Relaxed surfaces of TmLuO3 (R-3)

Miller indices refer to the conventional cell with roughly a = 5.6 Å, c = 14.5 Å. A slab's termination, or an adsorbate's site, needn't be the most stable one. Unless it was free, the lattice is the bulk crystal's, which may come from another functional.

A (01-12) slab (6 Lu, 18 O and 6 Tm atoms), relaxed in r2SCAN+rVV10:
30
Lattice="5.632 0 0 0 5.8947 0 0 0 25.8291" pbc="T T F"
O 1.946 0.85 7.748
O 0.858 3.801 7.749
Tm 2.692 4.756 8.033
Lu 0.129 1.813 8.054
O 4.469 0.169 8.78
O 3.975 3.114 8.798
Lu 2.865 1.486 9.679
Tm 5.586 4.441 9.682
O 0.809 2.221 10.047
O 2.02 5.161 10.042
O 3.645 1.17 11.704
O 4.794 4.113 11.71
Tm 5.63 2.011 12.048
Lu 2.817 4.956 12.044
O 1.163 0.383 12.918
O 1.653 3.335 12.911
Tm 2.818 1.707 13.782
Lu 5.631 4.657 13.785
O 4.803 2.548 14.125
O 3.654 5.499 14.119
O 2.007 1.497 15.782
O 0.796 4.452 15.787
Lu 5.583 2.232 16.15
Tm 2.862 5.172 16.147
O 4.473 0.604 17.031
O 3.979 3.549 17.049
Lu 2.687 1.905 17.776
Tm 0.124 4.856 17.796
O 0.87 2.868 18.081
O 1.958 5.812 18.08

A (11-20) slab (8 Lu, 24 O and 8 Tm atoms), relaxed in r2SCAN+rVV10:
40
Lattice="5.8947 0 0 0.5138 8.1365 0 0 0 26.0722" pbc="T T F"
O 3.926 4.888 8.005
O 0.799 3.02 8.084
O 2.401 7.362 8.355
Tm 4.711 3.104 8.836
Tm 1.906 4.899 8.782
Lu 4.393 6.805 8.885
Lu 1.836 1.274 8.953
O 4.06 0.941 9.3
O 2.653 3.211 9.945
O 6.198 5.916 9.944
O 3.33 5.986 10.542
O 0.996 0.885 10.847
O 5.378 3.247 10.836
Tm 4.708 1.229 11.54
Tm 1.656 6.923 11.518
Lu 1.522 2.986 11.743
Lu 4.944 5.17 11.714
O 5.451 7.333 12.339
O 1.169 4.945 12.559
O 3.136 2.037 12.819
O 5.963 2.032 13.253
O 2.549 7.26 13.513
O 4.162 4.872 13.734
Lu 1.682 1.082 14.329
Lu 4.668 7.035 14.358
Tm 4.391 2.839 14.532
Tm 2.062 5.282 14.554
O 3.721 0.821 15.236
O 2.208 3.183 15.225
O 6.283 6.219 15.53
O 0.551 0.857 16.127
O 3.415 6.288 16.128
O 5.039 3.127 16.772
Lu 1.368 2.794 17.119
Tm 4.388 0.965 17.236
Lu 5.22 5.4 17.187
Tm 1.812 7.306 17.29
O 1.317 4.843 17.718
O 2.405 1.048 17.988
O 5.687 7.317 18.067

A (0001) slab (6 Lu, 18 O and 6 Tm atoms), relaxed in r2SCAN+rVV10:
30
Lattice="5.632 0 0 -2.816 4.8774 0 0 0 29.3281" pbc="T T F"
Tm 0 0 7.939
O 1.933 0.086 8.53
O 4.591 1.63 8.53
O 1.924 3.161 8.53
Lu 0 3.252 9.475
Lu 2.816 1.626 9.925
O 0.874 1.809 10.983
O -1.686 3.216 10.983
O 0.813 4.729 10.983
Tm 0 0 11.868
Tm 0 3.252 12.583
O -0.812 1.434 13.449
O 1.98 3.457 13.449
O -1.167 4.864 13.449
Lu 2.816 1.626 14.276
Lu 0 0 15.052
O 3.628 0.191 15.879
O 1.167 1.639 15.879
O 3.652 3.047 15.879
Tm 0 3.252 16.745
Tm 2.816 1.626 17.46
O -0.813 1.774 18.345
O 1.686 3.287 18.345
O -0.874 4.694 18.345
Lu 0 0 19.403
Lu 0 3.252 19.853
O 0.883 1.54 20.798
O -1.924 3.343 20.798
O 1.041 4.873 20.798
Tm 2.816 1.626 21.389

A (2-1-13) slab (10 Lu, 30 O and 10 Tm atoms), relaxed in r2SCAN+rVV10:
50
Lattice="5.8947 0 0 2.6905 9.3765 0 0 0 27.159" pbc="T T F"
Tm 4.882 6.901 7.911
O 6.821 6.47 8.269
O 5.322 0.398 8.615
Lu 1.383 1.289 8.706
O 2.955 2.718 8.722
O 6.152 3.145 8.702
O 3.796 5.582 8.932
Lu 1.815 4.54 8.961
O 5.008 8.644 8.975
Tm 7.221 8.185 9.716
Tm 4.625 2.152 9.85
O 0.988 1.345 10.787
O 2.01 4.688 11.057
Lu 4.163 5.536 11.061
O 2.849 7.453 11.09
O 3.883 0.385 11.167
O 5.787 6.971 11.195
Lu 4.514 8.818 11.357
O 4.931 3.586 11.546
Tm 1.132 3.009 12.163
Tm 7.386 6.345 12.531
O 3.591 5.693 13.22
Lu 4.182 0.547 13.322
O 2.801 2.362 13.447
O 4.775 8.97 13.477
O 5.784 1.941 13.712
O 6.501 4.709 13.682
Lu 4.403 3.756 13.837
O 7.684 7.986 13.939
Tm 3.89 7.334 14.628
Tm 1.559 1.293 14.996
O 3.654 0.716 15.613
Lu 6.762 4.861 15.802
O 4.702 3.917 15.992
O 5.489 6.708 15.964
O 2.532 6.225 16.069
Lu 7.113 8.143 16.098
O 3.371 8.991 16.102
O 1.703 2.957 16.372
Tm 3.961 2.15 17.309
Tm 4.054 5.493 17.443
O 6.267 5.035 18.184
O 7.48 8.097 18.227
Lu 3.566 9.139 18.197
O 5.631 1.584 18.437
O 2.433 1.157 18.457
Lu 1.307 3.013 18.453
O 3.263 3.904 18.544
O 4.454 7.209 18.89
Tm 6.393 6.778 19.248
